Relaxed surfaces of Ca3Pd4Pb13 (Pmma)

Miller indices refer to the conventional cell with roughly a = 7.8 Å, b = 4.6 Å, c = 29.8 Å. A slab's termination, or an adsorbate's site, needn't be the most stable one. Unless it was free, the lattice is the bulk crystal's, which may come from another functional.

A (001) slab (6 Ca, 26 Pb and 8 Pd atoms), relaxed in r2SCAN:
40
Lattice="4.5969 0 0 0 7.6148 0 0 0 45.4603" pbc="T T F"
Pb 2.298 5.711 7.878
Pb 0 3.945 9.308
Pb 0 7.477 9.308
Pb 2.298 1.904 10.81
Pb 2.298 5.711 11.15
Pb 0 0.149 12.855
Pb 0 3.658 12.855
Pd 2.298 1.904 13.606
Pd 0 5.711 14.94
Pb 2.298 4.132 15.393
Pb 2.298 7.29 15.393
Ca 0 1.904 16.176
Ca 0 5.711 17.874
Pb 2.298 0.327 18.604
Pb 2.298 3.481 18.604
Pd 0 1.904 19.272
Pd 2.298 5.711 20.476
Pb 0 4.133 21.12
Pb 0 7.29 21.12
Ca 2.298 1.904 21.873
Ca 2.298 5.711 23.588
Pb 0 0.325 24.34
Pb 0 3.482 24.34
Pd 2.298 1.904 24.985
Pd 0 5.711 26.188
Pb 2.298 4.134 26.857
Pb 2.298 7.288 26.857
Ca 0 1.904 27.586
Ca 0 5.711 29.284
Pb 2.298 0.325 30.067
Pb 2.298 3.483 30.067
Pd 0 1.904 30.521
Pd 2.298 5.711 31.855
Pb 0 3.957 32.605
Pb 0 7.465 32.605
Pb 2.298 1.904 34.31
Pb 2.298 5.711 34.65
Pb 0 0.137 36.152
Pb 0 3.67 36.152
Pb 2.298 1.904 37.582

A (001) slab with H added as an adsorbate (12 Ca, 1 H, 52 Pb and 16 Pd atoms), relaxed in r2SCAN with the first 40 atoms held:
81
Lattice="4.5969 7.6148 0 -4.5969 7.6148 0 0 0 45.4603" pbc="T T F"
Pb -2.298 5.711 6.628
Pb 2.298 5.711 6.628
Pb 0 3.945 8.058
Pb 0 7.477 8.058
Pb 0 11.56 8.058
Pb 0 15.092 8.058
Pb -2.298 9.518 9.56
Pb 2.298 9.518 9.56
Pb -2.298 5.711 9.9
Pb 2.298 5.711 9.9
Pb 0 0.149 11.605
Pb 0 3.658 11.605
Pb 0 7.764 11.605
Pb 0 11.273 11.605
Pd -2.298 9.518 12.356
Pd 2.298 9.518 12.356
Pd 0 5.711 13.69
Pd 0 13.326 13.69
Pb -2.298 4.132 14.143
Pb 2.298 4.132 14.143
Pb -2.298 7.29 14.143
Pb 2.298 7.29 14.143
Ca 0 1.904 14.926
Ca 0 9.518 14.926
Ca 0 5.711 16.624
Ca 0 13.326 16.624
Pb -2.298 7.942 17.354
Pb 2.298 7.942 17.354
Pb -2.298 11.095 17.354
Pb 2.298 11.095 17.354
Pd 0 1.904 18.022
Pd 0 9.518 18.022
Pd -2.298 5.711 19.226
Pd 2.298 5.711 19.226
Pb 0 4.133 19.87
Pb 0 7.29 19.87
Pb 0 11.747 19.87
Pb 0 14.904 19.87
Ca -2.298 9.518 20.623
Ca 2.298 9.518 20.623
Ca -2.285 5.72 22.347
Ca 2.312 5.719 22.346
Pb 0.015 0.33 23.096
Pb 0.018 3.497 23.094
Pb 0.016 7.949 23.092
Pb 0.015 11.115 23.103
Pd -2.283 9.53 23.731
Pd 2.314 9.535 23.72
Pd 0.029 5.725 24.945
Pd 0.029 13.34 24.963
Pb -2.269 4.148 25.622
Pb 2.324 4.142 25.625
Pb -2.269 7.307 25.624
Pb 2.324 7.302 25.615
Ca 0.027 1.913 26.321
Ca 0.035 9.538 26.338
Ca 0.038 5.723 28.039
Ca 0.042 13.34 28.061
Pb 2.335 7.946 28.816
Pb -2.251 7.967 28.821
Pb -2.259 11.102 28.819
Pb 2.349 11.128 28.83
Pd 0.035 1.909 29.239
Pd 0.059 9.561 29.258
Pd 2.297 5.704 30.575
Pd -2.244 5.768 30.593
Pb 0.073 7.492 31.338
Pb -0.008 15.093 31.329
Pb 0.042 3.958 31.36
Pb 0.091 11.638 31.355
Pb 2.314 9.533 33.033
Pb -2.224 9.525 33.169
Pb 2.317 5.669 33.385
Pb -2.183 5.84 33.379
Pb 0.254 11.444 34.767
Pb 0.043 3.646 34.893
Pb -4.471 7.739 34.932
Pb 0.065 7.793 34.894
Pb 2.343 9.507 36.294
H -3.104 8.056 36.545
Pb -2.138 9.798 36.47

A (001) slab with H added as an adsorbate (12 Ca, 1 H, 52 Pb and 16 Pd atoms), relaxed in r2SCAN with the first 40 atoms held:
81
Lattice="4.5969 7.6148 0 -4.5969 7.6148 0 0 0 45.4603" pbc="T T F"
Pb -2.298 5.711 6.628
Pb 2.298 5.711 6.628
Pb 0 3.945 8.058
Pb 0 7.477 8.058
Pb 0 11.56 8.058
Pb 0 15.092 8.058
Pb -2.298 9.518 9.56
Pb 2.298 9.518 9.56
Pb -2.298 5.711 9.9
Pb 2.298 5.711 9.9
Pb 0 0.149 11.605
Pb 0 3.658 11.605
Pb 0 7.764 11.605
Pb 0 11.273 11.605
Pd -2.298 9.518 12.356
Pd 2.298 9.518 12.356
Pd 0 5.711 13.69
Pd 0 13.326 13.69
Pb -2.298 4.132 14.143
Pb 2.298 4.132 14.143
Pb -2.298 7.29 14.143
Pb 2.298 7.29 14.143
Ca 0 1.904 14.926
Ca 0 9.518 14.926
Ca 0 5.711 16.624
Ca 0 13.326 16.624
Pb -2.298 7.942 17.354
Pb 2.298 7.942 17.354
Pb -2.298 11.095 17.354
Pb 2.298 11.095 17.354
Pd 0 1.904 18.022
Pd 0 9.518 18.022
Pd -2.298 5.711 19.226
Pd 2.298 5.711 19.226
Pb 0 4.133 19.87
Pb 0 7.29 19.87
Pb 0 11.747 19.87
Pb 0 14.904 19.87
Ca -2.298 9.518 20.623
Ca 2.298 9.518 20.623
Ca -2.298 5.713 22.347
Ca 2.298 5.716 22.345
Pb -0.001 0.322 23.097
Pb 0.003 3.488 23.097
Pb 0.001 7.936 23.097
Pb -0.003 11.103 23.097
Pd -2.298 9.516 23.723
Pd 2.298 9.521 23.726
Pd -0.003 5.715 24.957
Pd 0.003 13.33 24.957
Pb -2.298 4.126 25.621
Pb 2.298 4.137 25.614
Pb -2.298 7.289 25.631
Pb 2.298 7.298 25.626
Ca 0.006 1.904 26.336
Ca -0.006 9.519 26.336
Ca 0.001 5.716 28.045
Ca -0.001 13.331 28.045
Pb -2.298 7.926 28.844
Pb 2.298 7.955 28.826
Pb -2.298 11.108 28.816
Pb 2.298 11.088 28.808
Pd 0.015 1.904 29.258
Pd -0.015 9.518 29.258
Pd -2.298 5.672 30.607
Pd 2.298 5.733 30.565
Pb 0.025 3.967 31.335
Pb -0.014 7.437 31.349
Pb -0.025 11.582 31.335
Pb 0.014 15.051 31.349
Pb -2.298 9.633 33.027
Pb 2.298 9.453 33.127
Pb -2.298 5.584 33.386
Pb 2.298 5.635 33.393
Pb -4.436 7.759 34.797
Pb -0.161 7.759 34.797
Pb -0.091 3.63 34.892
Pb 0.091 11.245 34.892
Pb -2.298 9.661 36.307
Pb 2.298 8.923 36.492
H 2.298 10.837 36.464

A (001) slab with H added as an adsorbate (12 Ca, 1 H, 52 Pb and 16 Pd atoms), relaxed in r2SCAN with the first 40 atoms held:
81
Lattice="4.5969 7.6148 0 -4.5969 7.6148 0 0 0 45.4603" pbc="T T F"
Pb -2.298 5.711 6.628
Pb 2.298 5.711 6.628
Pb 0 3.945 8.058
Pb 0 7.477 8.058
Pb 0 11.56 8.058
Pb 0 15.092 8.058
Pb -2.298 9.518 9.56
Pb 2.298 9.518 9.56
Pb -2.298 5.711 9.9
Pb 2.298 5.711 9.9
Pb 0 0.149 11.605
Pb 0 3.658 11.605
Pb 0 7.764 11.605
Pb 0 11.273 11.605
Pd -2.298 9.518 12.356
Pd 2.298 9.518 12.356
Pd 0 5.711 13.69
Pd 0 13.326 13.69
Pb -2.298 4.132 14.143
Pb 2.298 4.132 14.143
Pb -2.298 7.29 14.143
Pb 2.298 7.29 14.143
Ca 0 1.904 14.926
Ca 0 9.518 14.926
Ca 0 5.711 16.624
Ca 0 13.326 16.624
Pb -2.298 7.942 17.354
Pb 2.298 7.942 17.354
Pb -2.298 11.095 17.354
Pb 2.298 11.095 17.354
Pd 0 1.904 18.022
Pd 0 9.518 18.022
Pd -2.298 5.711 19.226
Pd 2.298 5.711 19.226
Pb 0 4.133 19.87
Pb 0 7.29 19.87
Pb 0 11.747 19.87
Pb 0 14.904 19.87
Ca -2.298 9.518 20.623
Ca 2.298 9.518 20.623
Ca -2.298 5.715 22.345
Ca 2.296 5.713 22.343
Pb -0.003 0.317 23.101
Pb -0.004 3.483 23.091
Pb 0 7.933 23.102
Pb 0 11.1 23.095
Pd -2.299 9.51 23.72
Pd 2.294 9.513 23.728
Pd 0.001 5.708 24.95
Pd 0.002 13.323 24.958
Pb -2.297 4.126 25.617
Pb 2.3 4.127 25.609
Pb -2.293 7.285 25.636
Pb 2.3 7.285 25.634
Ca 0.007 1.895 26.317
Ca -0.001 9.512 26.342
Ca 0.014 5.704 28.042
Ca 0.023 13.32 28.057
Pb -2.261 11.079 28.801
Pb 2.307 11.069 28.81
Pb -2.279 7.907 28.864
Pb 2.323 7.903 28.855
Pd 0.027 1.878 29.217
Pd 0.02 9.455 29.256
Pd -2.268 5.653 30.624
Pd 2.352 5.66 30.629
Pb 0.053 3.894 31.276
Pb 0.041 11.478 31.342
Pb 0.008 7.35 31.388
Pb -0.026 15.041 31.372
Pb 2.235 9.406 33.13
Pb -2.378 9.492 33.148
Pb 2.305 5.384 33.435
Pb -2.407 5.644 33.411
H -1.288 3.694 33.63
Pb 0.007 7.292 34.86
Pb 4.511 7.65 34.893
Pb -0.02 11.101 34.965
Pb 0.031 3.519 35.235
Pb -2.104 9.04 36.336
Pb 2.155 9.196 36.364

A (001) slab with CO added as an adsorbate (1 C, 12 Ca, 1 O, 52 Pb and 16 Pd atoms), relaxed in r2SCAN with the first 40 atoms held:
82
Lattice="4.5969 7.6148 0 -4.5969 7.6148 0 0 0 45.4603" pbc="T T F"
Pb -2.298 5.711 6.628
Pb 2.298 5.711 6.628
Pb 0 3.945 8.058
Pb 0 7.477 8.058
Pb 0 11.56 8.058
Pb 0 15.092 8.058
Pb -2.298 9.518 9.56
Pb 2.298 9.518 9.56
Pb -2.298 5.711 9.9
Pb 2.298 5.711 9.9
Pb 0 0.149 11.605
Pb 0 3.658 11.605
Pb 0 7.764 11.605
Pb 0 11.273 11.605
Pd -2.298 9.518 12.356
Pd 2.298 9.518 12.356
Pd 0 5.711 13.69
Pd 0 13.326 13.69
Pb -2.298 4.132 14.143
Pb 2.298 4.132 14.143
Pb -2.298 7.29 14.143
Pb 2.298 7.29 14.143
Ca 0 1.904 14.926
Ca 0 9.518 14.926
Ca 0 5.711 16.624
Ca 0 13.326 16.624
Pb -2.298 7.942 17.354
Pb 2.298 7.942 17.354
Pb -2.298 11.095 17.354
Pb 2.298 11.095 17.354
Pd 0 1.904 18.022
Pd 0 9.518 18.022
Pd -2.298 5.711 19.226
Pd 2.298 5.711 19.226
Pb 0 4.133 19.87
Pb 0 7.29 19.87
Pb 0 11.747 19.87
Pb 0 14.904 19.87
Ca -2.298 9.518 20.623
Ca 2.298 9.518 20.623
Ca -2.298 5.711 22.348
Ca 2.298 5.711 22.348
Pb 0 0.319 23.099
Pb 0 3.488 23.098
Pb 0 7.934 23.098
Pb 0 11.103 23.098
Pd -2.298 9.518 23.723
Pd 2.298 9.518 23.723
Pd 0 5.711 24.957
Pd 0 13.326 24.959
Pb -2.298 4.131 25.625
Pb 2.298 4.131 25.626
Pb -2.298 7.291 25.627
Pb 2.298 7.291 25.627
Ca 0 1.903 26.328
Ca 0 9.519 26.328
Ca 0 5.71 28.056
Ca 0 13.325 28.057
Pb -2.298 7.935 28.823
Pb 2.298 7.935 28.823
Pb -2.299 11.099 28.821
Pb 2.298 11.099 28.821
Pd 0 1.902 29.244
Pd 0 9.517 29.244
Pd -2.299 5.708 30.614
Pd 2.298 5.708 30.614
Pb 0 3.968 31.344
Pb 0 7.45 31.343
Pb 0 11.583 31.342
Pb 0 15.066 31.346
Pb -2.299 9.521 32.999
Pb 2.298 9.52 32.998
Pb -2.299 5.707 33.416
Pb 2.3 5.708 33.416
Pb 0 0.123 34.818
Pb 0 3.684 34.819
Pb 0 7.737 34.809
Pb 0 11.297 34.813
Pb -2.298 9.514 36.235
Pb 2.298 9.514 36.235
C -0.005 2.925 38.954
O -0.014 3.968 39.386
